Relaxed point defects in N2C2Be7 (Pmma)

Each is one defect in a periodic cell, named by the atoms that it adds and removes. Nearby atoms may have rearranged, and its site needn't be the most stable one. Unless it was free, the lattice is the bulk crystal's, which may come from another functional.

One N vacancy (Be84C24N23, net moment 1 μB), relaxed in r2SCAN:
131
Lattice="-5.9399 0 8.4274 -5.9399 0 -8.4274 5.9399 -8.8864 0" pbc="T T T"
Be -1.501 -5.872 -7.551
Be -3.174 -4.425 -7.367
C -1.466 -7.396 -6.414
N -4.457 -4.453 -6.21
N -4.463 -1.496 -6.219
Be -7.412 0 -5.354
Be -4.464 0 -5.354
Be -2.957 -7.404 -5.264
Be -0.007 -7.405 -5.275
Be -1.478 -5.918 -5.332
Be -2.96 -4.443 -5.261
Be -4.456 -2.969 -5.327
Be -5.947 -1.481 -5.275
Be -2.96 -1.484 -5.264
C -2.97 -5.927 -4.214
C -0.001 -5.925 -4.214
C -5.941 -2.962 -4.214
C -2.97 -2.963 -4.214
C -5.941 0 -4.223
C -2.97 0 -4.214
Be -2.982 -7.404 -3.164
Be 0.01 -7.409 -3.169
Be -5.929 -4.439 -3.164
Be -2.98 -4.443 -3.167
Be 0.011 -4.447 -3.164
Be -5.93 -1.478 -3.169
Be -2.98 -1.484 -3.163
Be -4.462 -5.918 -3.095
Be -1.487 -5.929 -3.093
Be 1.488 -5.929 -3.093
Be -7.427 -2.957 -3.093
Be -4.452 -2.957 -3.093
Be -1.484 -2.969 -3.1
Be -7.429 0 -3.1
Be -4.452 0 -3.101
N -1.494 -7.411 -2.212
N -1.483 -4.453 -2.217
N -7.434 -1.475 -2.212
N -1.477 -1.496 -2.209
C -4.474 -7.396 -2.013
C 1.487 -7.411 -2.036
C 1.492 -4.457 -2.038
C -4.448 -4.429 -2.038
C -4.452 -1.475 -2.036
Be -2.8 -7.412 -1.057
Be -0.2 -7.42 -1.053
Be 3.199 -7.414 -1.052
Be -0.195 -4.504 -1.051
Be -6.135 -4.383 -1.051
Be -2.766 -4.425 -1.06
Be -8.74 -1.474 -1.057
Be -6.14 -1.466 -1.053
Be -2.741 -1.472 -1.052
Be -6.125 -7.211 -1.035
Be -0.185 -1.676 -1.035
Be -4.439 -5.872 -0.877
Be 1.494 -5.948 -0.879
Be -4.446 -2.938 -0.879
Be -4.441 0 -0.89
Be -10.474 0 -0.831
N 0 -5.967 0
N -2.974 -5.922 0.002
N 2.974 -5.922 -0.002
N -5.94 -5.785 0
N 0 -3.101 0
N -8.914 -2.964 0.002
N -2.966 -2.964 -0.002
N -5.94 -2.92 0
N -8.955 0 0.012
N -5.94 0 0
N -2.924 0 -0.012
Be -1.406 0 0.831
Be -1.494 -5.948 0.879
Be -1.501 -3.014 0.877
Be -7.434 -2.938 0.879
Be -7.438 0 0.89
Be -5.755 -7.211 1.035
Be 0.185 -1.676 1.035
Be -3.199 -7.414 1.052
Be 0.2 -7.42 1.053
Be 2.8 -7.412 1.057
Be -3.174 -4.461 1.06
Be 0.195 -4.504 1.051
Be -5.744 -4.383 1.051
Be -9.139 -1.472 1.052
Be -5.74 -1.466 1.053
Be -3.139 -1.474 1.057
C -1.487 -7.411 2.036
C -1.492 -4.457 2.038
C -7.432 -4.429 2.038
C -7.427 -1.475 2.036
C -1.466 -1.491 2.013
N -4.463 -7.39 2.209
N 1.494 -7.411 2.212
N -4.457 -4.434 2.217
N -4.446 -1.475 2.212
Be -4.456 -5.917 3.1
Be -1.488 -5.929 3.093
Be 1.487 -5.929 3.093
Be -7.428 -2.957 3.093
Be -4.453 -2.957 3.093
Be -1.478 -2.968 3.095
Be -7.428 0 3.101
Be -4.451 0 3.1
Be -2.96 -7.403 3.163
Be -0.01 -7.409 3.169
Be -5.951 -4.439 3.164
Be -2.96 -4.443 3.167
Be -0.011 -4.447 3.164
Be -5.949 -1.478 3.169
Be -2.957 -1.483 3.164
C -2.97 -5.924 4.214
C 0.001 -5.925 4.214
C -5.939 -2.962 4.214
C -2.97 -2.959 4.214
C -5.939 0 4.223
C -2.97 0 4.214
Be -2.98 -7.403 5.264
Be 0.007 -7.405 5.275
Be -1.484 -5.917 5.327
Be -2.98 -4.443 5.261
Be -4.462 -2.968 5.332
Be -5.933 -1.481 5.275
Be -2.982 -1.483 5.264
Be -7.415 0 5.354
Be -4.467 0 5.354
N -1.477 -7.39 6.219
N -1.483 -4.434 6.21
C -4.474 -1.491 6.414
Be -2.766 -4.461 7.367
Be -4.439 -3.014 7.551
